Relaxed structures from a DFT study of Al on Si's site next to interstitial O in SiC (P63mc); 4H polytype, on the Si site with 4 C at 1.88 to 1.89 Å

They can include metastable forms, forms that only their symmetry keeps from distorting, and reference structures, such as a clean host or a free molecule. Many lattices were held, and may come from another functional. Learned potentials proposed many of the starting structures, and made any amorphous part.

A supercell with the defect (1 Al, 80 C, 1 O and 79 Si atoms, charge -1), relaxed in r2SCAN:
161
Lattice="-6.1558 10.6622 0 7.6948 -2.6655 -10.0772 -12.3116 -5.3311 0" pbc="T T T"
Si -4.601 -2.692 -10.067
Si 1.542 -2.659 -10.076
Si -3.087 0.001 -10.076
Si -0.01 -0.013 -10.075
Si 3.076 -0.005 -10.074
Si 1.517 2.63 -10.075
Si -6.132 -0.084 -10.017
Si 3.053 5.24 -10.02
C -6.155 -5.333 -8.188
C -3.074 -5.336 -8.196
C -7.69 -2.662 -8.192
C -4.606 -2.673 -8.178
C -1.538 -2.668 -8.189
C 1.539 -2.665 -8.186
C 4.614 -2.666 -8.19
C -9.256 -0.02 -8.152
C -3.076 -0.002 -8.184
C -0.002 -0.005 -8.184
C 3.076 0.005 -8.182
C -7.694 2.645 -8.173
C -10.768 2.666 -8.202
C -4.621 2.667 -8.199
C -1.541 2.664 -8.187
C 1.524 2.662 -8.189
C -6.156 5.33 -8.197
C -3.08 5.33 -8.192
C -0.006 5.331 -8.191
C -6.13 -0.019 -8.146
Si -4.61 -6.224 -7.567
Si -6.152 -3.554 -7.559
Si -3.071 -3.568 -7.556
Si -0.002 -3.563 -7.562
Si -7.693 -0.882 -7.553
Si -1.54 -0.893 -7.556
Si 1.538 -0.892 -7.553
Si 4.618 -0.89 -7.558
Si -9.218 1.783 -7.57
Si -6.172 1.783 -7.568
Si -3.087 1.779 -7.563
Si -0.006 1.773 -7.554
Si 3.076 1.795 -7.571
Si -7.695 4.406 -7.583
Si -4.624 4.439 -7.567
Si -1.543 4.443 -7.561
Si -3.079 7.105 -7.561
Si 0.006 7.113 -7.568
Si -4.605 -0.897 -7.535
Si 1.525 4.443 -7.549
C -7.702 -6.218 -5.657
C -3.074 -3.552 -5.659
C -9.233 -3.502 -5.688
C -6.158 -3.543 -5.663
C -10.784 -0.868 -5.668
C -7.692 -0.858 -5.668
C -1.535 -0.888 -5.662
C 1.546 -0.891 -5.652
C -12.318 1.787 -5.67
C -9.247 1.788 -5.663
C -6.149 1.785 -5.66
C -3.078 1.779 -5.663
C 0.001 1.78 -5.661
C -10.777 4.45 -5.669
C -7.7 4.447 -5.672
C -4.619 4.443 -5.665
C -1.541 4.444 -5.662
C -6.155 7.106 -5.664
C -3.079 7.1 -5.666
C -4.608 -0.889 -5.646
Si -9.232 -5.277 -5.09
Si -7.685 -2.621 -5.05
Si -7.699 2.67 -5.051
Si -6.159 -5.325 -5.042
Si -4.612 -2.663 -5.032
Si -1.534 -2.666 -5.036
Si -10.782 -2.629 -5.049
Si -9.239 0.021 -5.044
Si -6.147 0.019 -5.038
Si -3.071 0.001 -5.034
Si 0.005 0 -5.037
Si -10.779 2.675 -5.039
Si -4.618 2.667 -5.039
Si -1.539 2.666 -5.036
Si -9.233 5.331 -5.044
Si -6.166 5.323 -5.048
Si -3.081 5.324 -5.036
Si -0.004 5.344 -5.043
Si -4.61 7.982 -5.034
Si -1.549 7.99 -5.037
C -9.228 -4.899 -3.273
C -10.807 -2.546 -3.178
C -7.649 -2.531 -3.178
C -12.307 0.009 -3.158
C -9.236 0.036 -3.155
C 0.023 0.001 -3.158
C -13.836 2.592 -3.154
C -7.707 2.668 -3.155
C -12.33 5.344 -3.162
C -9.241 5.335 -3.154
C -6.182 5.296 -3.158
C -4.64 7.904 -3.151
C -4.611 -2.657 -3.145
C -6.136 0.043 -3.15
C -3.068 0.003 -3.147
C -10.793 2.685 -3.147
C -4.614 2.671 -3.148
C -1.535 2.664 -3.147
C -3.079 5.309 -3.141
C -7.68 7.999 -3.146
Si -10.834 -4.278 -2.544
Si -7.623 -4.265 -2.547
Si -3.065 -1.777 -2.517
Si -12.324 -1.739 -2.515
Si -9.232 -1.73 -2.526
Si -6.125 -1.716 -2.517
Si -13.824 0.836 -2.508
Si -10.777 0.907 -2.518
Si -7.693 0.902 -2.521
Si -4.604 0.904 -2.516
Si -1.527 0.882 -2.514
Si -6.17 3.534 -2.519
Si -3.076 3.539 -2.513
Si -12.345 3.562 -2.504
Si -9.244 3.558 -2.52
Si -4.657 6.142 -2.51
Si -10.777 6.221 -2.517
Si -7.7 6.215 -2.52
Si -6.125 8.879 -2.503
Si -15.394 3.123 -2.333
O -15.39 4.722 -2.31
C -10.845 -4.39 -0.693
C -13.771 6.285 -0.693
C -12.309 -1.777 -0.622
C -9.232 -1.772 -0.632
C -6.141 -1.751 -0.624
C -13.817 0.826 -0.615
C -10.772 0.888 -0.622
C -7.697 0.884 -0.624
C -4.615 0.892 -0.621
C -1.55 0.877 -0.624
C -12.33 3.545 -0.612
C -6.17 3.526 -0.622
C -3.077 3.537 -0.62
C -9.238 3.551 -0.622
C -4.652 6.143 -0.617
C -10.758 6.215 -0.625
C -7.695 6.212 -0.626
C -9.229 8.882 -0.624
C -6.138 8.868 -0.613
C -15.391 3.237 -0.506
Al -15.386 5.235 -0.167
Si -12.293 -5.322 -0.023
Si -10.772 -2.683 -0.014
Si -7.685 -2.668 -0.016
Si -9.234 -0.005 -0.002
Si -3.08 -0.002 -0.002
Si -1.532 2.655 -0.002
Si -12.327 5.348 -0.022
Si -9.234 5.329 -0.001
Si -3.074 5.311 -0.001
Si -10.772 7.995 -0.006
Si -7.689 7.994 -0.003

The perfect crystal (SiC), relaxed in r2SCAN with the lattice held:
{"group": "P6_3mc", "cell": {"a": 3.078, "c": 10.077}, "sites": [["C", "2a", 0, 0, 0.1874], ["C", "2b", "1/3", "2/3", 0.4381], ["Si", "2a", 0, 0, 0.5], ["Si", "2b", "1/3", "2/3", 0.25]]}

A supercell with the defect (1 Al, 80 C and 79 Si atoms, charge -1), relaxed in r2SCAN:
160
Lattice="-6.1558 10.6622 0 7.6948 -2.6655 -10.0772 -12.3116 -5.3311 0" pbc="T T T"
Si -3.079 -5.335 -10.075
Si 0 -5.331 -10.076
Si -4.619 -2.665 -10.075
Si -1.539 -2.667 -10.075
Si -9.223 0.006 -10.065
Si -6.154 0.003 -10.075
Si -3.074 0 -10.075
Si 0.004 -0.002 -10.075
Si 6.154 -0.002 -10.075
Si -7.691 2.664 -10.075
Si -1.533 2.667 -10.074
Si 1.539 2.653 -10.065
Si 4.612 2.668 -10.071
Si -0.01 5.336 -10.066
Si 1.539 7.989 -10.072
C -6.156 -5.331 -8.187
C -3.081 -5.332 -8.186
C -7.696 -2.664 -8.186
C -4.617 -2.665 -8.186
C -1.543 -2.671 -8.187
C 1.538 -2.666 -8.188
C 4.611 -2.655 -8.189
C -9.161 0.042 -8.216
C -6.137 0.001 -8.187
C -3.072 0 -8.187
C -0.008 -0.015 -8.187
C 3.085 -0.01 -8.189
C 1.538 2.583 -8.216
C -10.773 2.664 -8.186
C -7.685 2.681 -8.187
C -4.614 2.667 -8.189
C -1.536 2.667 -8.188
C -6.159 5.335 -8.188
C -3.095 5.331 -8.189
C -0.072 5.371 -8.217
Si -4.619 -6.226 -7.558
Si -6.162 -3.552 -7.559
Si -3.081 -3.557 -7.557
Si -0.001 -3.553 -7.558
Si -7.695 -0.874 -7.566
Si -4.611 -0.886 -7.558
Si -1.538 -0.893 -7.558
Si 1.539 -0.888 -7.56
Si 4.614 -0.89 -7.559
Si -9.222 1.769 -7.567
Si -6.153 1.778 -7.559
Si -3.072 1.78 -7.56
Si 0.013 1.771 -7.566
Si 3.064 1.772 -7.567
Si -7.694 4.446 -7.558
Si -4.622 4.445 -7.559
Al 1.538 4.442 -7.554
Si -1.539 4.457 -7.567
Si -3.079 7.108 -7.56
Si -0.012 7.098 -7.567
C -7.696 -6.22 -5.662
C -9.237 -3.553 -5.664
C -6.158 -3.554 -5.663
C -3.079 -3.554 -5.662
C -7.695 -0.886 -5.663
C -4.616 -0.888 -5.663
C -1.539 -0.889 -5.662
C 1.538 -0.889 -5.663
C -12.313 1.775 -5.663
C -9.233 1.776 -5.664
C -6.155 1.778 -5.663
C -3.077 1.778 -5.665
C 0.001 1.777 -5.663
C -10.774 4.442 -5.662
C -7.695 4.444 -5.662
C -4.618 4.444 -5.663
C -1.54 4.445 -5.663
C -6.156 7.109 -5.663
C -3.079 7.108 -5.663
C -10.774 -0.888 -5.572
Si -6.157 -5.331 -5.041
Si -10.773 -2.652 -5.029
Si -7.7 -2.662 -5.045
Si -4.62 -2.665 -5.041
Si -1.539 -2.666 -5.038
Si -12.301 -0.006 -5.029
Si -9.245 -0.006 -5.03
Si -6.159 0 -5.041
Si -3.077 0.002 -5.041
Si 0.001 0.004 -5.039
Si 3.077 0.006 -5.041
Si -10.773 2.66 -5.044
Si -7.698 2.663 -5.041
Si -4.615 2.666 -5.042
Si -1.534 2.669 -5.045
Si -9.235 5.33 -5.038
Si -6.156 5.331 -5.037
Si -3.074 5.331 -5.039
Si -4.616 7.998 -5.038
Si -1.535 7.994 -5.041
C -9.234 -5.331 -3.152
C -7.696 -2.665 -3.152
C -4.619 -2.667 -3.154
C -6.154 0 -3.151
C -3.077 0.001 -3.154
C -13.849 2.664 -3.152
C -10.772 2.663 -3.151
C -7.694 2.664 -3.153
C -4.614 2.664 -3.154
C -1.538 2.665 -3.151
C -12.312 5.33 -3.151
C -9.234 5.33 -3.15
C -6.156 5.33 -3.15
C -7.696 7.995 -3.151
C -4.616 7.996 -3.15
C -10.773 -2.677 -3.134
C -12.321 0.004 -3.134
C -9.225 0.004 -3.134
C 0 -0.003 -3.149
C -3.079 5.332 -3.149
Si -10.772 -4.446 -2.512
Si -7.695 -4.442 -2.521
Si -12.31 -1.777 -2.515
Si -9.235 -1.778 -2.516
Si -6.157 -1.778 -2.521
Si -3.081 -1.776 -2.523
Si -13.852 0.889 -2.512
Si -10.772 0.886 -2.515
Si -7.693 0.888 -2.514
Si -4.615 0.888 -2.521
Si -1.537 0.888 -2.519
Si -6.155 3.55 -2.523
Si -15.385 3.555 -2.522
Si -12.31 3.552 -2.52
Si -9.232 3.552 -2.519
Si -3.076 3.554 -2.519
Si -10.772 6.219 -2.519
Si -7.694 6.219 -2.514
Si -4.617 6.219 -2.513
Si -6.155 8.883 -2.513
C -10.772 -4.447 -0.618
C -12.312 -1.778 -0.619
C -9.234 -1.779 -0.62
C -6.158 -1.777 -0.626
C -13.852 0.89 -0.618
C -10.772 0.888 -0.619
C -7.692 0.887 -0.62
C -4.616 0.888 -0.627
C -1.538 0.887 -0.623
C -6.155 3.544 -0.639
C -15.379 3.558 -0.638
C -12.307 3.554 -0.625
C -9.23 3.553 -0.624
C -3.077 3.554 -0.624
C -13.848 6.221 -0.625
C -10.77 6.22 -0.625
C -7.693 6.219 -0.624
C -4.617 6.22 -0.622
C -9.241 8.889 -0.64
C -6.155 8.883 -0.623
Si -6.154 0 0.001
Si -3.08 -0.002 0
Si -4.618 2.664 0
Si -12.309 5.332 0
Si -10.773 7.998 0

A supercell with the defect (79 C, 1 O and 80 Si atoms, charge +2), relaxed in r2SCAN:
160
Lattice="-6.1558 10.6622 0 7.6948 -2.6655 -10.0772 -12.3116 -5.3311 0" pbc="T T T"
Si -3.078 0 -10.076
C -6.155 -5.327 -8.19
C -3.081 -5.331 -8.189
C -7.693 -2.664 -8.191
C -4.616 -2.663 -8.191
C -1.539 -2.665 -8.189
C 1.541 -2.665 -8.187
C 4.621 -2.666 -8.165
C -9.231 0 -8.19
C -6.155 0.001 -8.191
C -3.078 0.002 -8.19
C -0.001 0.001 -8.189
C 3.079 0.001 -8.187
C -10.776 2.664 -8.168
C -7.697 2.665 -8.19
C -4.619 2.665 -8.19
C -1.539 2.667 -8.188
C 1.539 2.668 -8.187
C -6.158 5.331 -8.189
C -3.08 5.331 -8.188
C 0 5.335 -8.167
Si -0.001 7.109 -7.684
Si -4.619 -6.205 -7.567
Si -3.078 -3.551 -7.56
Si -0.003 -3.555 -7.56
Si -6.154 -3.547 -7.56
Si -7.689 -0.889 -7.56
Si -4.615 -0.886 -7.558
Si -1.54 -0.888 -7.558
Si 1.536 -0.887 -7.56
Si 4.618 -0.873 -7.567
Si -9.224 1.77 -7.567
Si -6.156 1.776 -7.56
Si -3.082 1.777 -7.56
Si -0.001 1.775 -7.56
Si 3.081 1.78 -7.562
Si -7.695 4.444 -7.561
Si -4.624 4.44 -7.559
Si -1.552 4.437 -7.568
Si 1.551 4.438 -7.568
Si -3.09 7.101 -7.567
C -7.68 -6.229 -5.668
C -9.231 -3.55 -5.666
C -6.156 -3.553 -5.664
C -3.082 -3.557 -5.665
C -10.775 -0.868 -5.668
C -7.696 -0.886 -5.664
C -4.618 -0.886 -5.664
C -1.541 -0.889 -5.663
C 1.54 -0.888 -5.664
O -12.312 1.779 -5.664
C -9.255 1.769 -5.669
C -6.163 1.776 -5.665
C -3.08 1.784 -5.664
C -0.001 1.78 -5.664
C -10.791 4.431 -5.669
C -7.699 4.442 -5.664
C -4.618 4.443 -5.663
C -1.537 4.465 -5.668
C -6.152 7.107 -5.664
C -3.059 7.101 -5.668
Si -6.156 -5.315 -5.027
Si -7.691 -2.662 -5.035
Si -4.615 -2.66 -5.037
Si -1.539 -2.665 -5.038
Si -9.221 -0.006 -5.026
Si -6.153 0.001 -5.036
Si -3.078 0.001 -5.038
Si -0.004 -0.002 -5.038
Si 3.066 0.008 -5.034
Si -10.677 2.722 -5.003
Si -7.685 2.672 -5.034
Si -4.621 2.665 -5.036
Si -1.541 2.654 -5.035
Si 1.538 2.652 -5.034
Si 0 5.22 -5.003
Si -9.223 5.338 -5.034
Si -6.157 5.332 -5.036
Si -3.091 5.325 -5.027
Si -4.628 8.004 -5.035
Si -1.635 8.054 -5.004
C -9.232 -5.33 -3.151
C -10.772 -2.664 -3.151
C -12.311 0.018 -3.165
C -13.835 2.657 -3.166
C -10.789 2.656 -3.165
C -7.698 2.664 -3.151
C -1.54 2.668 -3.151
C -4.615 7.995 -3.151
C -7.694 -2.665 -3.15
C -4.616 -2.665 -3.149
C -9.232 -0.001 -3.149
C -6.155 0 -3.148
C -3.078 0.001 -3.149
C 0 0 -3.149
C -4.619 2.664 -3.148
C -12.312 5.334 -3.149
C -9.236 5.33 -3.15
C -6.158 5.33 -3.149
C -3.08 5.33 -3.15
C -7.695 7.996 -3.149
Si -10.775 -4.444 -2.517
Si -7.694 -4.437 -2.515
Si -12.312 -1.789 -2.517
Si -9.229 -1.78 -2.514
Si -6.154 -1.776 -2.517
Si -3.078 -1.776 -2.522
Si -13.862 0.881 -2.514
Si -10.76 0.882 -2.513
Si -7.688 0.887 -2.514
Si -4.616 0.887 -2.518
Si -1.54 0.886 -2.521
Si -3.083 3.55 -2.516
Si -15.399 3.56 -2.518
Si -12.311 3.568 -2.513
Si -9.223 3.56 -2.516
Si -6.155 3.554 -2.516
Si -10.771 6.225 -2.515
Si -7.693 6.221 -2.518
Si -4.622 6.217 -2.516
Si -6.158 8.885 -2.521
C -10.773 -4.443 -0.619
C -12.31 -1.771 -0.629
C -9.233 -1.777 -0.623
C -6.155 -1.777 -0.623
C -13.849 0.889 -0.63
C -10.772 0.889 -0.629
C -7.693 0.888 -0.623
C -4.615 0.888 -0.617
C -1.537 0.89 -0.621
C -15.384 3.552 -0.629
C -12.311 3.553 -0.629
C -9.237 3.552 -0.628
C -6.157 3.553 -0.623
C -3.078 3.555 -0.624
C -13.851 6.22 -0.624
C -10.773 6.22 -0.624
C -7.695 6.22 -0.618
C -4.617 6.219 -0.624
C -9.233 8.885 -0.621
C -6.154 8.885 -0.622
Si -10.771 -2.662 -0.002
Si -7.694 -2.665 0
Si -12.31 0.003 0.001
Si -9.231 0 0.001
Si -6.157 -0.002 0
Si -3.077 0 -0.015
Si 0 0 -0.016
Si -13.847 2.665 0
Si -7.695 2.663 0
Si -4.618 2.667 -0.001
Si -1.54 2.671 -0.006
Si -15.386 5.331 -0.002
Si -12.312 5.333 0
Si -9.238 5.331 -0.002
Si -6.155 5.329 -0.001
Si -3.078 5.331 -0.002
Si -10.777 7.995 -0.004
Si -7.695 7.997 -0.016
Si -4.613 7.993 -0.006
